Relaxed structures from a DFT study of Mg on Si's site at the Lomer edge dislocation in Si (Fd-3m)

They can include metastable forms and reference structures, such as a clean host or a free molecule. Learned potentials proposed many of the starting structures, and made any amorphous part.

The defect in the dipole's cell (MgSi559, charge -1, net moment 1 μB), relaxed in r2SCAN:
560
Lattice="19.118 -19.3038 -1.9265 19.1181 19.3038 1.9234 0 0 15.3992" pbc="T T T"
Si 19.207 -17.246 0
Si 21.221 -15.866 -0.001
Si 17.41 -15.822 0.008
Si 15.893 -11.682 -0.001
Si 19.631 -11.736 -0.001
Si 23.467 -11.736 -0.001
Si 12.126 -11.559 -0.001
Si 25.444 -10.375 0
Si 10.194 -10.295 0
Si 14.049 -10.295 -0.001
Si 17.782 -10.32 -0.001
Si 21.552 -10.343 -0.002
Si 8.274 -6.475 0
Si 12.113 -6.474 -0.001
Si 15.823 -6.311 -0.001
Si 19.525 -6.194 -0.001
Si 23.395 -6.162 -0.003
Si 27.332 -6.067 0.013
Si 31.294 -6.068 0.015
Si 10.193 -5.24 0
Si 6.492 -5.025 0
Si 13.895 -5.025 -0.001
Si 17.572 -4.815 -0.002
Si 21.386 -4.804 -0.004
Si 25.28 -4.729 -0.015
Si 29.313 -4.713 0.031
Si 33.345 -4.73 -0.014
Si 9.003 -1.246 -0.001
Si 11.383 -1.247 0
Si 5.418 -0.765 0.001
Si 14.968 -0.764 -0.001
Si 1.555 -0.705 0.001
Si 18.833 -0.705 0
Si 22.699 -0.657 -0.002
Si 35.927 -0.657 -0.003
Si 26.565 -0.495 -0.008
Si 32.062 -0.495 -0.007
Si 18.851 -18.592 1.923
Si 17.59 -14.474 1.931
Si 21.397 -14.496 1.924
Si 19.539 -13.099 1.927
Si 23.396 -13.137 1.924
Si 15.825 -12.994 1.924
Si 10.194 -9.014 1.924
Si 14.049 -9.011 1.924
Si 17.781 -8.985 1.924
Si 21.551 -8.952 1.923
Si 25.437 -8.95 1.933
Si 29.312 -8.928 1.923
Si 8.262 -7.749 1.925
Si 12.125 -7.749 1.924
Si 15.891 -7.624 1.924
Si 19.624 -7.562 1.924
Si 23.467 -7.567 1.922
Si 27.355 -7.506 1.93
Si 10.193 -3.994 1.924
Si 6.584 -3.724 1.925
Si 13.803 -3.723 1.924
Si 17.384 -3.459 1.923
Si 21.21 -3.433 1.921
Si 25.156 -3.339 1.915
Si 33.47 -3.339 1.915
Si 29.313 -3.118 1.87
Si 8.505 -2.479 1.924
Si 11.881 -2.48 1.925
Si 4.989 -2.099 1.925
Si 15.397 -2.098 1.923
Si 19.192 -2.051 1.923
Si 23.048 -2.015 1.919
Si 35.576 -2.015 1.918
Si 27.039 -1.881 1.889
Si 31.587 -1.881 1.89
Si 7.941 1.895 1.925
Si 12.445 1.895 1.925
Si 3.944 2.023 1.926
Si 16.444 2.023 1.925
Si 20.299 2.058 1.925
Si 24.073 2.124 1.939
Si 34.554 2.126 1.938
Si 27.626 2.473 1.912
Si 31 2.472 1.912
Si 10.193 3.111 1.925
Si 6.047 3.344 1.925
Si 14.339 3.343 1.925
Si 18.285 3.438 1.925
Si 22.097 3.48 1.934
Si 25.701 3.718 1.922
Si 32.925 3.718 1.922
Si 29.313 3.99 1.922
Si 8.257 7.482 1.925
Si 12.131 7.482 1.926
Si 16.038 7.566 1.926
Si 19.875 7.567 1.925
Si 23.613 7.621 1.923
Si 27.38 7.744 1.923
Si 10.194 8.924 1.925
Si 14.062 8.928 1.927
Si 17.953 8.959 1.925
Si 21.724 8.983 1.924
Si 25.457 9.008 1.924
Si 23.683 12.992 1.924
Si 16.112 13.141 1.924
Si 19.98 13.108 1.925
Si 18.12 14.499 1.922
Si 21.933 14.487 1.923
Si 19.199 -17.25 3.848
Si 21.215 -15.869 3.847
Si 17.392 -15.84 3.848
Si 15.892 -11.682 3.849
Si 19.634 -11.731 3.849
Si 12.126 -11.558 3.849
Si 10.194 -10.294 3.849
Si 14.049 -10.294 3.849
Si 17.781 -10.32 3.849
Si 21.554 -10.34 3.848
Si 8.273 -6.474 3.85
Si 12.114 -6.473 3.849
Si 15.825 -6.31 3.849
Si 19.529 -6.193 3.848
Si 23.397 -6.163 3.846
Si 27.349 -6.032 3.839
Si 31.276 -6.032 3.839
Si 10.193 -5.24 3.849
Si 6.49 -5.025 3.85
Si 13.897 -5.024 3.849
Si 17.576 -4.815 3.848
Si 21.393 -4.804 3.847
Si 25.287 -4.733 3.843
Si 33.338 -4.734 3.843
Si 29.313 -4.562 3.83
Si 9.002 -1.246 3.849
Si 11.384 -1.246 3.85
Si 14.974 -0.765 3.849
Si 1.542 -0.709 3.85
Si 18.846 -0.709 3.849
Si 22.72 -0.666 3.847
Si 35.905 -0.666 3.846
Si 26.664 -0.548 3.835
Si 31.962 -0.548 3.835
Si 7.546 0.544 3.849
Si 12.839 0.544 3.849
Si 3.606 0.668 3.85
Si 16.781 0.668 3.849
Si 20.655 0.712 3.848
Si 24.526 0.77 3.846
Si 34.101 0.771 3.844
Si 28.121 1.244 3.842
Si 30.505 1.243 3.843
Si 25.61 5.02 3.846
Si 33.015 5.021 3.846
Si 29.313 5.234 3.847
Si 23.681 6.308 3.848
Si 27.393 6.47 3.849
Si 31.233 6.471 3.848
Si 21.725 10.319 3.849
Si 25.457 10.292 3.848
Si 17.955 10.35 3.85
Si 16.04 11.736 3.848
Si 19.882 11.74 3.849
Si 23.614 11.679 3.849
Si 22.121 15.844 3.849
Si 18.296 15.87 3.847
Si 20.314 17.253 3.848
Si 23.465 -11.738 3.852
Si 25.442 -10.377 3.855
Si 5.412 -0.766 3.85
Si 10.194 4.572 3.851
Si 6.171 4.741 3.85
Si 14.216 4.74 3.851
Si 18.109 4.808 3.85
Si 21.917 4.828 3.856
Si 8.232 6.036 3.851
Si 12.155 6.035 3.851
Si 16.109 6.166 3.851
Si 19.968 6.203 3.853
Si 14.07 10.352 3.86
Si 12.152 11.796 3.858
Si 18.851 -18.592 5.774
Si 17.59 -14.475 5.765
Si 21.394 -14.5 5.772
Si 19.538 -13.1 5.769
Si 23.391 -13.143 5.772
Si 15.825 -12.995 5.773
Si 10.194 -9.014 5.774
Si 14.049 -9.01 5.774
Si 17.783 -8.984 5.773
Si 21.554 -8.951 5.773
Si 25.449 -8.931 5.773
Si 29.312 -8.921 5.773
Si 8.262 -7.749 5.774
Si 12.125 -7.748 5.774
Si 15.893 -7.623 5.774
Si 19.626 -7.561 5.773
Si 23.47 -7.564 5.773
Si 27.376 -7.474 5.773
Si 10.193 -3.994 5.774
Si 6.583 -3.723 5.774
Si 13.804 -3.723 5.774
Si 17.388 -3.459 5.773
Si 21.215 -3.435 5.773
Si 25.164 -3.34 5.772
Si 33.462 -3.341 5.773
Si 29.313 -3.106 5.773
Si 8.505 -2.48 5.774
Si 11.882 -2.48 5.774
Si 4.987 -2.1 5.775
Si 15.4 -2.099 5.773
Si 19.197 -2.052 5.773
Si 23.055 -2.018 5.773
Si 35.569 -2.018 5.772
Si 27.056 -1.888 5.772
Si 31.57 -1.888 5.772
Si 7.94 1.894 5.774
Si 12.447 1.894 5.774
Si 3.939 2.021 5.774
Si 16.448 2.021 5.774
Si 20.307 2.054 5.773
Si 24.103 2.099 5.773
Si 34.523 2.1 5.771
Si 27.624 2.472 5.772
Si 31.002 2.472 5.772
Si 10.193 3.109 5.774
Si 6.045 3.342 5.774
Si 14.342 3.341 5.774
Si 18.291 3.435 5.773
Si 22.115 3.463 5.773
Si 25.703 3.72 5.772
Si 32.922 3.72 5.772
Si 29.313 3.988 5.772
Si 8.257 7.483 5.776
Si 12.13 7.483 5.776
Si 16.04 7.564 5.779
Si 19.872 7.571 5.774
Si 23.614 7.621 5.773
Si 27.381 7.745 5.773
Si 10.194 8.928 5.776
Si 14.064 8.926 5.782
Si 17.952 8.962 5.775
Si 21.725 8.983 5.774
Si 25.457 9.008 5.773
Si 23.68 12.993 5.773
Si 16.11 13.139 5.773
Si 19.976 13.109 5.774
Si 18.113 14.499 5.773
Si 21.929 14.487 5.773
Si 19.206 -17.247 7.697
Si 21.22 -15.868 7.698
Si 17.41 -15.822 7.688
Si 15.893 -11.682 7.698
Si 19.631 -11.737 7.696
Si 23.465 -11.739 7.692
Si 12.126 -11.559 7.698
Si 25.441 -10.378 7.69
Si 10.194 -10.295 7.698
Si 14.049 -10.295 7.698
Si 17.782 -10.321 7.697
Si 21.552 -10.344 7.696
Si 8.273 -6.474 7.699
Si 12.114 -6.474 7.699
Si 15.825 -6.311 7.698
Si 19.529 -6.194 7.698
Si 23.397 -6.163 7.699
Si 27.349 -6.031 7.707
Si 31.276 -6.032 7.707
Si 10.193 -5.24 7.699
Si 6.49 -5.025 7.699
Si 13.897 -5.025 7.699
Si 17.576 -4.816 7.698
Si 21.393 -4.804 7.699
Si 25.287 -4.733 7.702
Si 33.338 -4.734 7.703
Si 29.313 -4.563 7.716
Si 9.002 -1.246 7.699
Si 11.384 -1.247 7.699
Si 5.412 -0.766 7.699
Si 14.974 -0.765 7.698
Si 1.542 -0.709 7.7
Si 18.846 -0.709 7.698
Si 22.72 -0.666 7.699
Si 35.905 -0.666 7.698
Si 26.664 -0.547 7.708
Si 31.962 -0.547 7.708
Si 7.546 0.544 7.699
Si 12.839 0.544 7.699
Si 3.606 0.668 7.7
Si 16.781 0.668 7.698
Si 20.655 0.712 7.698
Si 24.525 0.771 7.7
Si 34.101 0.772 7.699
Si 28.121 1.244 7.702
Si 30.505 1.244 7.702
Si 10.193 4.571 7.699
Si 6.17 4.74 7.699
Si 14.216 4.739 7.699
Si 18.112 4.804 7.698
Si 21.918 4.828 7.691
Si 25.61 5.02 7.699
Si 33.015 5.02 7.698
Si 29.313 5.234 7.697
Si 8.232 6.034 7.699
Si 12.155 6.034 7.699
Si 16.114 6.16 7.699
Si 19.969 6.202 7.695
Si 23.682 6.308 7.697
Si 27.393 6.469 7.697
Si 31.233 6.47 7.696
Si 21.723 10.32 7.698
Si 25.456 10.292 7.698
Si 14.057 10.372 7.7
Si 17.953 10.351 7.7
Si 16.037 11.739 7.7
Si 19.879 11.742 7.699
Si 23.613 11.68 7.698
Si 12.13 11.83 7.7
Si 22.117 15.843 7.699
Si 18.291 15.869 7.699
Si 20.309 17.251 7.698
Si 18.864 -18.59 9.623
Si 17.589 -14.477 9.621
Si 21.398 -14.496 9.622
Si 19.537 -13.101 9.622
Si 23.396 -13.137 9.621
Si 15.826 -12.995 9.623
Si 10.194 -9.015 9.624
Si 14.049 -9.012 9.623
Si 17.781 -8.985 9.622
Si 21.55 -8.953 9.621
Si 25.436 -8.951 9.612
Si 29.312 -8.928 9.623
Si 8.262 -7.75 9.624
Si 12.125 -7.75 9.623
Si 15.891 -7.624 9.623
Si 19.624 -7.563 9.622
Si 23.466 -7.568 9.623
Si 27.355 -7.507 9.614
Si 10.193 -3.994 9.624
Si 6.584 -3.724 9.624
Si 13.803 -3.723 9.623
Si 17.384 -3.459 9.623
Si 21.21 -3.433 9.624
Si 25.155 -3.339 9.63
Si 33.471 -3.339 9.63
Si 8.505 -2.48 9.623
Si 11.881 -2.48 9.624
Si 4.989 -2.099 9.625
Si 15.397 -2.098 9.623
Si 19.192 -2.051 9.624
Si 23.048 -2.015 9.627
Si 35.577 -2.015 9.626
Si 7.941 1.894 9.623
Si 12.445 1.894 9.623
Si 3.943 2.022 9.623
Si 16.444 2.022 9.623
Si 20.3 2.057 9.622
Si 24.072 2.125 9.606
Si 34.554 2.126 9.605
Si 27.626 2.473 9.632
Si 31 2.472 9.633
Si 10.193 3.11 9.623
Si 6.047 3.342 9.623
Si 14.339 3.342 9.623
Si 18.286 3.436 9.623
Si 22.097 3.48 9.613
Si 25.701 3.718 9.623
Si 32.924 3.718 9.623
Si 29.313 3.99 9.623
Si 8.257 7.483 9.622
Si 12.131 7.483 9.622
Si 16.041 7.564 9.619
Si 19.876 7.566 9.622
Si 23.613 7.621 9.622
Si 27.381 7.744 9.622
Si 10.194 8.928 9.623
Si 14.064 8.926 9.617
Si 17.954 8.958 9.623
Si 21.724 8.983 9.622
Si 25.457 9.007 9.622
Si 23.681 12.992 9.623
Si 16.11 13.139 9.626
Si 19.976 13.109 9.624
Si 18.113 14.499 9.625
Si 21.929 14.487 9.624
Si 29.313 -3.113 9.674
Si 27.037 -1.878 9.654
Si 31.589 -1.879 9.655
Si 19.208 -17.244 11.548
Si 21.222 -15.865 11.547
Si 17.404 -15.829 11.548
Si 15.894 -11.682 11.548
Si 19.632 -11.736 11.548
Si 23.467 -11.736 11.546
Si 12.127 -11.559 11.548
Si 25.444 -10.375 11.546
Si 10.194 -10.295 11.549
Si 14.049 -10.295 11.548
Si 17.782 -10.32 11.548
Si 21.553 -10.343 11.547
Si 8.273 -6.476 11.549
Si 12.113 -6.475 11.548
Si 15.823 -6.312 11.548
Si 19.525 -6.195 11.546
Si 23.394 -6.163 11.547
Si 27.33 -6.068 11.533
Si 31.296 -6.068 11.535
Si 10.193 -5.241 11.549
Si 6.492 -5.025 11.549
Si 13.895 -5.025 11.548
Si 17.572 -4.816 11.548
Si 21.386 -4.805 11.55
Si 29.312 -4.716 11.504
Si 9.003 -1.247 11.548
Si 11.383 -1.247 11.549
Si 5.418 -0.765 11.549
Si 14.968 -0.764 11.547
Si 1.555 -0.705 11.548
Si 18.833 -0.705 11.547
Si 22.699 -0.658 11.549
Si 35.926 -0.657 11.548
Si 7.55 0.545 11.549
Si 12.836 0.545 11.548
Si 3.613 0.67 11.549
Si 16.773 0.67 11.548
Si 20.642 0.714 11.548
Si 24.479 0.81 11.524
Si 34.146 0.811 11.522
Si 10.193 4.572 11.548
Si 6.171 4.741 11.548
Si 14.216 4.74 11.548
Si 18.108 4.808 11.548
Si 21.918 4.825 11.547
Si 25.608 5.02 11.548
Si 33.017 5.02 11.548
Si 29.313 5.237 11.547
Si 8.232 6.035 11.548
Si 12.155 6.035 11.548
Si 16.109 6.166 11.547
Si 19.969 6.201 11.548
Si 23.68 6.308 11.548
Si 27.391 6.47 11.547
Si 31.234 6.47 11.546
Si 17.956 10.348 11.548
Si 21.725 10.318 11.547
Si 25.457 10.291 11.547
Si 14.07 10.352 11.54
Si 16.04 11.735 11.55
Si 19.882 11.74 11.548
Si 23.615 11.679 11.547
Si 12.151 11.797 11.542
Si 22.121 15.844 11.548
Si 20.314 17.252 11.549
Si 25.278 -4.729 11.56
Si 33.347 -4.729 11.56
Si 26.563 -0.493 11.551
Si 32.063 -0.493 11.552
Si 28.114 1.225 11.552
Si 30.512 1.225 11.553
Si 18.296 15.87 11.55
Si 18.865 -18.589 13.474
Si 17.589 -14.477 13.474
Si 21.398 -14.496 13.473
Si 19.537 -13.101 13.473
Si 23.396 -13.137 13.473
Si 15.826 -12.994 13.473
Si 10.194 -9.015 13.473
Si 14.049 -9.011 13.473
Si 17.782 -8.984 13.473
Si 21.552 -8.952 13.472
Si 25.443 -8.943 13.472
Si 29.312 -8.931 13.473
Si 8.262 -7.75 13.474
Si 12.125 -7.749 13.473
Si 15.892 -7.624 13.473
Si 19.625 -7.561 13.473
Si 23.468 -7.567 13.472
Si 27.366 -7.499 13.473
Si 10.193 -3.996 13.474
Si 6.59 -3.725 13.474
Si 13.797 -3.725 13.473
Si 17.367 -3.46 13.473
Si 21.168 -3.432 13.472
Si 25.08 -3.308 13.472
Si 33.546 -3.309 13.473
Mg 29.313 -2.855 13.474
Si 8.508 -2.479 13.473
Si 11.878 -2.48 13.474
Si 5 -2.098 13.475
Si 15.387 -2.097 13.473
Si 19.166 -2.05 13.473
Si 22.995 -2.023 13.473
Si 35.629 -2.024 13.472
Si 26.872 -1.801 13.47
Si 31.753 -1.801 13.471
Si 7.942 1.896 13.474
Si 12.444 1.895 13.474
Si 3.945 2.023 13.474
Si 16.443 2.024 13.473
Si 20.298 2.059 13.473
Si 24.08 2.117 13.473
Si 34.545 2.118 13.472
Si 27.629 2.474 13.472
Si 30.997 2.473 13.472
Si 10.193 3.111 13.474
Si 6.048 3.344 13.473
Si 14.339 3.343 13.474
Si 18.284 3.439 13.473
Si 22.103 3.474 13.473
Si 25.702 3.716 13.472
Si 32.923 3.717 13.472
Si 29.313 3.993 13.472
Si 8.257 7.482 13.473
Si 12.131 7.481 13.473
Si 16.038 7.566 13.473
Si 19.875 7.567 13.473
Si 23.612 7.621 13.473
Si 27.38 7.744 13.472
Si 10.194 8.923 13.474
Si 14.062 8.928 13.473
Si 17.953 8.959 13.474
Si 21.724 8.983 13.473
Si 25.457 9.007 13.473
Si 23.683 12.991 13.472
Si 16.113 13.14 13.474
Si 19.98 13.108 13.472
Si 18.12 14.499 13.476
Si 21.933 14.487 13.473
Si 7.55 0.545 15.399
Si 12.836 0.545 15.399
Si 3.614 0.67 15.4
Si 16.773 0.671 15.399
Si 20.641 0.715 15.398
Si 24.481 0.809 15.421
Si 34.146 0.81 15.42
Si 28.114 1.224 15.391
Si 30.512 1.224 15.392
Si 10.194 4.572 15.399
Si 6.171 4.741 15.399
Si 14.216 4.74 15.399
Si 18.108 4.808 15.399
Si 21.918 4.825 15.4
Si 25.608 5.02 15.397
Si 33.017 5.02 15.396
Si 29.313 5.237 15.397
Si 8.232 6.035 15.399
Si 12.155 6.035 15.399
Si 16.109 6.166 15.399
Si 19.969 6.201 15.399
Si 23.68 6.308 15.397
Si 27.391 6.47 15.398
Si 31.234 6.471 15.397
Si 17.955 10.349 15.399
Si 21.724 10.319 15.398
Si 25.457 10.291 15.398
Si 14.063 10.36 15.399
Si 16.039 11.736 15.399
Si 19.881 11.741 15.398
Si 23.614 11.679 15.398
Si 12.141 11.805 15.401
Si 22.138 15.843 15.398
Si 18.338 15.871 15.399
Si 20.339 17.254 15.398
